Relaxed crystal structures

Ba4GaTaO8 (Cmmm), relaxed in r2SCAN:
{"group": "Cmmm", "cell": {"a": 5.76, "b": 13.257, "c": 5.75}, "sites": [["Ba", "4i", 0, 0.3527, 0], ["Ba", "4j", 0, 0.144, 0.5], ["Ga", "2a", 0, 0, 0], ["Ta", "2c", 0.5, 0, 0.5], ["O", "4i", 0, 0.1483, 0], ["O", "4j", 0, 0.348, 0.5], ["O", "8o", 0.2559, 0, 0.2557]]}

BaZn3ScGaO7 (P63mc), relaxed in r2SCAN:
{"group": "P6_3mc", "cell": {"a": 6.202, "c": 10.073}, "sites": [["Ba", "2b", "1/3", "2/3", 0], ["Zn", "6c", 0.1728, 0.8272, 0.3207], ["Sc", "2b", "1/3", "2/3", 0.6404], ["Ga", "2a", 0, 0, 0.0717], ["O", "2a", 0, 0, 0.2556], ["O", "6c", 0.1643, 0.8357, 0.5156], ["O", "6c", 0.4916, 0.5084, 0.757]]}
